Relaxed structures: Mg2V2O7

In Mg2V2O7, one Mg atom in 8 was replaced by Ca, Cu or Au. All runs used one cell of 44 atoms, in which the atoms and the lattice relaxed.

Mg2V2O7 (C2/c), relaxed in HSE06:
{"group": "C2/c", "cell": {"a": 7.605, "b": 8.276, "c": 10.115, "beta": 111.71}, "sites": [["Mg", "8f", 0.1712, 0.0754, 0.9774], ["O", "4e", 0, 0.3296, 0.25], ["O", "8f", 0.1128, 0.0969, 0.6036], ["O", "8f", 0.2275, 0.2618, 0.8634], ["O", "8f", 0.2355, 0.4075, 0.6223], ["V", "8f", 0.2357, 0.2638, 0.2914]]}

Ca substituting for Mg in Mg2V2O7 (C2/c), 1 in 8, relaxed in r2SCAN:
44
Lattice="7.1723 -0.0622 -0.2011 0.0676 -8.4633 -0.048 0.1851 4.178 -9.4109" pbc="T T T"
Ca 5.57 0.279 -9.524
Mg 5.858 3.566 -9.445
O 4.802 -3.584 -8.502
O 3.897 -1.004 -8.532
O 0.572 3.408 -8.458
O 0.947 0.683 -8.438
O 1.576 -2.302 -8.241
O 5.34 2.046 -8.16
V 4.679 -2.178 -7.621
O 6.315 -1.481 -7.458
V 1.102 2.088 -7.535
O 2.783 2.423 -7.183
V 0.758 -2.016 -6.775
V 4.447 2.077 -6.715
O 3.956 -2.381 -6.078
O 0.322 1.98 -6.016
O 0.621 -3.42 -5.917
O 4.499 0.607 -5.947
O 1.504 -0.813 -5.802
O 5.044 -5.145 -5.72
Mg 6.94 -4.933 -5.074
Mg 3.368 -0.718 -4.976
Mg 4.1 -3.718 -4.588
Mg 0.54 0.539 -4.598
O 6.434 -0.833 -3.96
O 2.794 -4.998 -3.77
O 5.962 -3.589 -3.8
O 2.452 0.719 -3.794
O 7.204 -6.39 -3.704
O 3.527 -2.061 -3.474
V 6.496 -2.181 -2.98
V 3.01 -6.401 -2.902
O 4.724 -6.455 -2.42
O 1.005 -2.402 -2.371
V 6.468 -6.453 -2.17
V 2.701 -2.157 -1.963
O 5.672 -2.007 -1.493
O 2.166 -6.37 -1.425
O 6.879 -7.857 -1.318
O 6.927 -5.133 -1.249
O 3.149 -3.514 -1.067
O 2.795 -0.769 -1.032
Mg 1.57 -7.951 -0.233
Mg 1.874 -4.846 -0.087

Ca substituting for Mg in Mg2V2O7 (C2/c), 1 in 8, relaxed in PBEsol:
44
Lattice="7.3699 -0.0447 -0.1211 0.049 -8.4485 -0.0288 0.0955 4.1917 -9.4097" pbc="T T T"
Mg 2.188 -0.647 -9.37
Mg 6.032 3.576 -9.34
O 3.99 -1.012 -8.479
O 0.535 3.407 -8.457
O 4.981 -3.551 -8.37
O 1.05 0.705 -8.402
O 1.515 -2.253 -8.214
O 5.403 2.065 -8.091
V 4.816 -2.134 -7.524
V 1.142 2.124 -7.522
O 6.433 -1.416 -7.306
O 2.814 2.523 -7.152
V 0.685 -1.978 -6.748
V 4.467 2.127 -6.671
O 4.034 -2.341 -6.012
O 0.32 1.996 -6.026
O 0.535 -3.397 -5.914
O 4.46 0.651 -5.911
O 1.479 -0.812 -5.77
O 5.112 -5.115 -5.65
Mg 7.014 -4.904 -5.019
Mg 3.339 -0.695 -4.947
Mg 0.534 0.578 -4.58
Mg 4.195 -3.669 -4.511
O 6.065 -3.529 -3.752
O 6.687 -0.817 -3.85
O 2.418 0.747 -3.773
O 2.936 -4.984 -3.691
O 7.278 -6.337 -3.621
O 3.529 -2.027 -3.428
V 6.696 -2.182 -2.898
V 3.048 -6.405 -2.841
O 4.748 -6.628 -2.39
O 0.993 -2.521 -2.363
V 6.491 -6.475 -2.111
V 2.67 -2.165 -1.944
O 2.172 -6.294 -1.377
O 5.847 -1.966 -1.429
O 7.032 -7.822 -1.223
O 6.815 -5.126 -1.207
O 2.696 -0.755 -1.058
O 3.232 -3.466 -1.008
Mg 1.504 -7.884 -0.239
Ca 5.384 -3.822 -0.124

Cu substituting for Mg in Mg2V2O7 (C2/c), 1 in 8, spin-polarized, relaxed in r2SCAN:
44
Lattice="7.5372 -0.0302 0.0226 0.0326 -8.2477 -0.0114 -0.0737 4.1111 -9.4155" pbc="T T T"
Mg 2.375 -0.613 -9.218
Mg 6.045 3.479 -9.203
O 4.251 -0.728 -8.449
O 0.351 3.327 -8.429
O 4.963 -3.384 -8.316
O 1.218 0.72 -8.289
O 1.605 -2.189 -8.12
O 5.207 1.942 -8.144
V 4.939 -1.969 -7.466
V 1.096 2.139 -7.452
O 6.597 -1.524 -7.047
O 2.728 2.681 -7.005
V 0.716 -2 -6.667
V 4.383 2.157 -6.651
O 4.051 -2.168 -6.017
O 0.206 1.903 -6.006
O 0.648 -3.428 -5.838
O 4.348 0.739 -5.805
O 5.188 -4.895 -5.723
O 1.408 -0.806 -5.668
Mg 7.028 -4.791 -4.909
Mg 3.252 -0.625 -4.887
Mg 4.25 -3.508 -4.51
Mg 0.435 0.589 -4.497
O 6.099 -3.392 -3.733
O 2.275 0.763 -3.716
O 3.169 -4.897 -3.599
O 6.87 -0.784 -3.515
O 7.218 -6.114 -3.41
O 3.489 -1.954 -3.421
V 3.067 -6.309 -2.75
V 6.831 -2.234 -2.721
O 4.707 -6.881 -2.362
O 0.942 -2.711 -2.402
V 6.337 -6.318 -1.955
V 2.591 -2.16 -1.965
O 2.208 -6.069 -1.289
O 5.994 -2.057 -1.211
O 6.204 -4.875 -1.149
O 2.491 -0.741 -1.11
O 7.096 -7.475 -0.951
O 3.297 -3.341 -1.004
Mg 1.42 -7.632 -0.205
Cu 5.321 -3.534 -0.112

Cu substituting for Mg in Mg2V2O7 (C2/c), 1 in 8, spin-polarized, relaxed in PBEsol:
44
Lattice="7.6032 -0.0314 0.041 0.0342 -8.2422 -0.0081 -0.0979 4.1122 -9.4246" pbc="T T T"
Mg 2.399 -0.609 -9.209
Mg 6.093 3.472 -9.188
O 4.282 -0.722 -8.45
O 0.338 3.319 -8.441
O 5.033 -3.371 -8.287
O 1.261 0.733 -8.262
O 5.204 1.943 -8.157
O 1.585 -2.175 -8.127
V 4.99 -1.946 -7.453
V 1.109 2.16 -7.445
O 6.642 -1.485 -7.034
O 2.733 2.728 -7.008
V 0.687 -1.981 -6.678
V 4.38 2.174 -6.662
O 4.097 -2.155 -6.007
O 0.218 1.908 -6.001
O 0.594 -3.419 -5.87
O 4.315 0.749 -5.831
O 5.215 -4.9 -5.718
O 1.398 -0.813 -5.659
Mg 7.06 -4.795 -4.906
Mg 3.249 -0.629 -4.892
Mg 4.297 -3.5 -4.496
Mg 0.446 0.595 -4.483
O 6.153 -3.383 -3.727
O 2.294 0.772 -3.716
O 3.246 -4.904 -3.567
O 6.974 -0.794 -3.463
O 7.246 -6.116 -3.395
O 3.486 -1.963 -3.425
V 3.112 -6.323 -2.732
V 6.908 -2.256 -2.694
O 0.943 -2.758 -2.396
O 4.744 -6.919 -2.342
V 2.585 -2.177 -1.97
V 6.362 -6.325 -1.941
O 2.248 -6.068 -1.275
O 6.192 -4.871 -1.156
O 6.06 -2.071 -1.188
O 2.456 -0.747 -1.137
O 3.32 -3.326 -0.992
O 7.147 -7.454 -0.921
Mg 1.414 -7.62 -0.209
Cu 5.353 -3.531 -0.106

Cu substituting for Mg in Mg2V2O7 (C2/c), 1 in 8, spin-polarized, relaxed in HSE06:
44
Lattice="7.6319 -0.0278 0.034 0.0304 -8.2407 -0.0107 -0.0876 4.1084 -9.4052" pbc="T T T"
Mg 2.414 -0.62 -9.188
Mg 6.147 3.466 -9.167
O 4.295 -0.758 -8.439
O 0.367 3.302 -8.424
O 5.107 -3.358 -8.248
O 1.295 0.746 -8.229
O 1.543 -2.167 -8.116
O 5.233 1.959 -8.125
V 5.023 -1.943 -7.435
V 1.141 2.164 -7.43
O 6.661 -1.44 -7.024
O 2.764 2.738 -7.006
V 0.668 -1.966 -6.669
V 4.4 2.176 -6.649
O 4.144 -2.154 -5.997
O 0.266 1.928 -5.987
O 0.549 -3.391 -5.875
O 4.309 0.759 -5.841
O 5.224 -4.924 -5.691
O 1.404 -0.826 -5.655
Mg 7.077 -4.79 -4.904
Mg 3.256 -0.636 -4.894
Mg 4.321 -3.498 -4.477
Mg 0.47 0.6 -4.475
O 6.179 -3.36 -3.722
O 2.32 0.788 -3.714
O 3.276 -4.916 -3.543
O 7.024 -0.801 -3.471
O 7.253 -6.125 -3.401
O 3.467 -1.973 -3.422
V 3.137 -6.326 -2.73
V 6.94 -2.243 -2.702
O 0.938 -2.759 -2.405
O 4.766 -6.923 -2.348
V 6.384 -6.338 -1.954
V 2.574 -2.18 -1.973
O 2.287 -6.085 -1.276
O 6.223 -4.904 -1.175
O 6.113 -2.064 -1.199
O 2.435 -0.763 -1.154
O 3.296 -3.315 -0.995
O 7.17 -7.452 -0.941
Mg 1.407 -7.618 -0.219
Cu 5.379 -3.531 -0.109

Au substituting for Mg in Mg2V2O7 (C2/c), 1 in 8, spin-polarized, relaxed in r2SCAN:
44
Lattice="7.6065 -0.0274 -0.0014 0.0298 -8.3344 -0.0167 -0.0434 4.1484 -9.4564" pbc="T T T"
Mg 2.394 -0.647 -9.257
Mg 6.168 3.56 -9.255
O 0.403 3.341 -8.486
O 4.237 -0.839 -8.423
O 5.14 -3.422 -8.282
O 1.303 0.737 -8.278
O 1.543 -2.202 -8.182
O 5.251 2.083 -8.157
V 1.149 2.176 -7.482
V 5.021 -2.012 -7.432
O 6.661 -1.455 -7.031
O 2.762 2.763 -7.004
V 0.703 -2.005 -6.697
V 4.403 2.207 -6.65
O 0.237 1.947 -6.051
O 4.13 -2.233 -5.992
O 0.595 -3.449 -5.9
O 4.339 0.747 -5.88
O 5.216 -4.985 -5.681
O 1.463 -0.85 -5.695
Mg 7.094 -4.835 -4.956
Mg 3.309 -0.656 -4.9
Mg 0.479 0.588 -4.579
Mg 4.304 -3.564 -4.465
O 6.178 -3.407 -3.77
O 6.867 -0.738 -3.693
O 2.304 0.754 -3.743
O 3.243 -5.003 -3.588
O 7.292 -6.226 -3.514
O 3.565 -1.979 -3.415
V 3.121 -6.43 -2.767
V 6.897 -2.163 -2.847
O 0.946 -2.596 -2.563
O 4.764 -7.048 -2.437
V 6.406 -6.484 -2.076
V 2.589 -2.148 -1.996
O 2.29 -6.186 -1.287
O 6.261 -5.026 -1.306
O 6.151 -1.946 -1.29
O 3.124 -3.402 -1.054
O 2.528 -0.747 -1.099
O 7.194 -7.582 -1.029
Mg 1.44 -7.724 -0.217
Au 5.581 -3.611 -0.03

Au substituting for Mg in Mg2V2O7 (C2/c), 1 in 8, spin-polarized, relaxed in PBEsol:
44
Lattice="7.6816 -0.0239 0.0235 0.0263 -8.3186 -0.0142 -0.0729 4.1432 -9.4674" pbc="T T T"
Mg 2.416 -0.644 -9.243
Mg 6.23 3.548 -9.227
O 0.395 3.338 -8.49
O 4.279 -0.825 -8.43
O 5.209 -3.404 -8.249
O 1.519 -2.183 -8.188
O 1.352 0.755 -8.248
O 5.258 2.08 -8.165
V 1.167 2.199 -7.471
V 5.077 -1.984 -7.418
O 6.711 -1.418 -7.012
O 2.775 2.807 -7.002
V 0.672 -1.982 -6.706
V 4.408 2.225 -6.657
O 4.176 -2.209 -5.984
O 0.252 1.957 -6.041
O 0.545 -3.434 -5.922
O 4.319 0.761 -5.896
O 5.246 -4.974 -5.678
O 1.451 -0.85 -5.689
Mg 7.127 -4.824 -4.947
Mg 3.305 -0.651 -4.907
Mg 0.486 0.597 -4.563
Mg 4.348 -3.548 -4.453
O 6.224 -3.389 -3.76
O 2.32 0.768 -3.745
O 3.325 -5.004 -3.551
O 6.978 -0.74 -3.628
O 7.317 -6.212 -3.49
O 3.56 -1.98 -3.423
V 6.98 -2.183 -2.814
V 3.167 -6.438 -2.747
O 0.944 -2.664 -2.578
O 4.797 -7.091 -2.425
V 6.422 -6.483 -2.058
V 2.572 -2.164 -2.013
O 2.335 -6.178 -1.269
O 6.216 -5.016 -1.314
O 6.243 -1.972 -1.246
O 2.468 -0.751 -1.14
O 7.24 -7.544 -0.991
O 3.137 -3.387 -1.045
Mg 1.425 -7.695 -0.223
Au 5.58 -3.596 -0.036

Au substituting for Mg in Mg2V2O7 (C2/c), 1 in 8, spin-polarized, relaxed in HSE06:
44
Lattice="7.7026 -0.0223 0.0199 0.0246 -8.318 -0.0149 -0.0677 4.1421 -9.4482" pbc="T T T"
Mg 2.426 -0.649 -9.224
Mg 6.269 3.544 -9.204
O 0.416 3.328 -8.469
O 4.278 -0.863 -8.412
O 5.259 -3.391 -8.218
O 1.485 -2.173 -8.176
O 1.366 0.771 -8.223
O 5.295 2.088 -8.125
V 1.192 2.203 -7.458
V 5.097 -1.983 -7.406
O 6.721 -1.396 -7.008
O 2.806 2.803 -7.008
V 0.655 -1.97 -6.698
V 4.429 2.222 -6.642
O 4.215 -2.208 -5.975
O 0.3 1.979 -6.026
O 0.512 -3.404 -5.922
O 4.318 0.771 -5.897
O 5.252 -4.995 -5.654
O 1.448 -0.856 -5.692
Mg 7.138 -4.819 -4.94
Mg 3.302 -0.659 -4.911
Mg 0.509 0.608 -4.551
Mg 4.363 -3.546 -4.437
O 6.236 -3.367 -3.752
O 2.347 0.785 -3.742
O 7.041 -0.759 -3.624
O 7.318 -6.22 -3.489
O 3.34 -5.011 -3.531
O 3.518 -1.997 -3.426
V 7.002 -2.181 -2.81
V 3.184 -6.433 -2.744
O 0.925 -2.691 -2.558
O 4.815 -7.073 -2.417
V 6.442 -6.484 -2.058
V 2.553 -2.178 -2.011
O 2.36 -6.191 -1.272
O 6.262 -5.038 -1.314
O 6.266 -1.951 -1.261
O 2.435 -0.772 -1.161
O 7.255 -7.538 -1.001
O 3.123 -3.376 -1.043
Mg 1.418 -7.693 -0.233
Au 5.62 -3.599 -0.027
